Relaxed crystal structures

Y4Al2O9 (P21/c), relaxed in r2SCAN:
{"group": "P2_1/c", "cell": {"a": 7.373, "b": 10.47, "c": 11.136, "beta": 108.53}, "sites": [["Y", "4e", 0.524, 0.1098, 0.7854], ["Y", "4e", 0.0232, 0.0956, 0.8064], ["Y", "4e", 0.3394, 0.1272, 0.4382], ["Y", "4e", 0.8376, 0.121, 0.4155], ["Al", "4e", 0.217, 0.1799, 0.1277], ["Al", "4e", 0.6541, 0.1777, 0.114], ["O", "4e", 0.7893, 0.2366, 0.7474], ["O", "4e", 0.2309, 0.2387, 0.7687], ["O", "4e", 0.2115, 0.0171, 0.153], ["O", "4e", 0.0738, 0.2349, 0.9807], ["O", "4e", 0.4334, 0.2391, 0.1163], ["O", "4e", 0.6372, 0.231, 0.9622], ["O", "4e", 0.696, 0.0185, 0.1611], ["O", "4e", 0.0777, 0.994, 0.3932], ["O", "4e", 0.564, 0.0074, 0.392]]}

Y2BeAl2O7 (P-421m), relaxed in r2SCAN:
{"group": "P-42_1m", "cell": {"a": 7.431, "c": 4.998}, "sites": [["Y", "4e", 0.3351, 0.1649, 0.5177], ["Be", "2a", 0, 0, 0], ["Al", "4e", 0.1496, 0.3504, 0.9637], ["O", "2c", 0.5, 0, 0.1898], ["O", "4e", 0.1372, 0.3628, 0.3113], ["O", "8f", 0.0964, 0.1486, 0.8038]]}

Y2AlSiO5N (C2), relaxed in r2SCAN:
{"group": "C2", "cell": {"a": 11.875, "b": 6.87, "c": 10.258, "beta": 112.07}, "sites": [["Y", "4c", 0.0849, 0.2422, 0.2428], ["Y", "4c", 0.4104, 0.2577, 0.2446], ["Y", "4c", 0.7477, 0.25, 0.2425], ["Si", "2a", 0, 0.8323, 0], ["Si", "4c", 0.1234, 0.4579, -0.0047], ["N", "2a", 0, 0.3396, 0], ["N", "4c", 0.1216, 0.7044, -0.0013], ["O", "4c", 0.0511, 0.9459, 0.1505], ["O", "4c", 0.2303, 0.3988, 0.1449], ["O", "4c", 0.874, 0.4045, 0.16], ["Al", "2b", 0, 0.1536, 0.5], ["Al", "4c", 0.1315, 0.5504, 0.4945], ["O", "2b", 0, 0.6656, 0.5], ["O", "4c", 0.1231, 0.2938, 0.4947], ["O", "4c", 0.9402, 0.0594, 0.332], ["O", "4c", 0.1191, 0.5959, 0.3227], ["O", "4c", 0.7663, 0.5964, 0.3365]]}

YAl(BO3)2 (R-3), relaxed in r2SCAN:
{"group": "R-3", "cell": {"a": 4.7, "c": 15.265}, "sites": [["Y", "3a", 0, 0, 0], ["Al", "3b", 0, 0, 0.5], ["B", "6c", 0, 0, 0.2375], ["O", "18f", 0.2694, 0.9583, 0.2407]]}

YAlBr6 (C2/c), relaxed in r2SCAN:
{"group": "C2/c", "cell": {"a": 13.247, "b": 14.87, "c": 7.086, "beta": 111.47}, "sites": [["Y", "4e", 0, 0.0699, 0.75], ["Al", "4e", 0, 0.3212, 0.75], ["Br", "8f", 0.1338, 0.0539, 0.1584], ["Br", "8f", 0.1165, 0.2161, 0.6714], ["Br", "8f", 0.0992, 0.3971, 0.0317]]}

YAlBr6 (P-1), relaxed in r2SCAN:
{"group": "P-1", "cell": {"a": 7.784, "b": 8.168, "c": 10.598, "alpha": 90.23, "beta": 63.52, "gamma": 75.68}, "sites": [["Y", "1a", 0, 0, 0], ["Y", "1c", 0, 0.5, 0], ["Al", "2i", -0.0658, 0.2661, 0.3947], ["Br", "2i", 0.2743, 0.1851, 0.9569], ["Br", "2i", 0.7393, 0.3116, 0.0117], ["Br", "2i", -0.1615, 0.0562, 0.3014], ["Br", "2i", -0.1539, 0.5213, 0.3005], ["Br", "2i", 0.2645, 0.1842, 0.3272], ["Br", "2i", 0.7283, 0.3172, 0.6307]]}

YAlBr6 (P-1), relaxed in r2SCAN:
{"group": "P-1", "cell": {"a": 7.082, "b": 13.665, "c": 7.122, "alpha": 73.61, "beta": 99.61, "gamma": 92.38}, "sites": [["Y", "2i", 0.9526, 0.0752, 0.7025], ["Al", "2i", 0.7946, 0.3466, 0.5612], ["Br", "2i", 0.1863, 0.0983, 0.0451], ["Br", "2i", 0.2584, 0.9789, 0.6226], ["Br", "2i", 0.0531, 0.2682, 0.473], ["Br", "2i", 0.3496, 0.8081, 0.2581], ["Br", "2i", 0.9188, 0.4308, 0.7826], ["Br", "2i", 0.4179, 0.5812, 0.709]]}
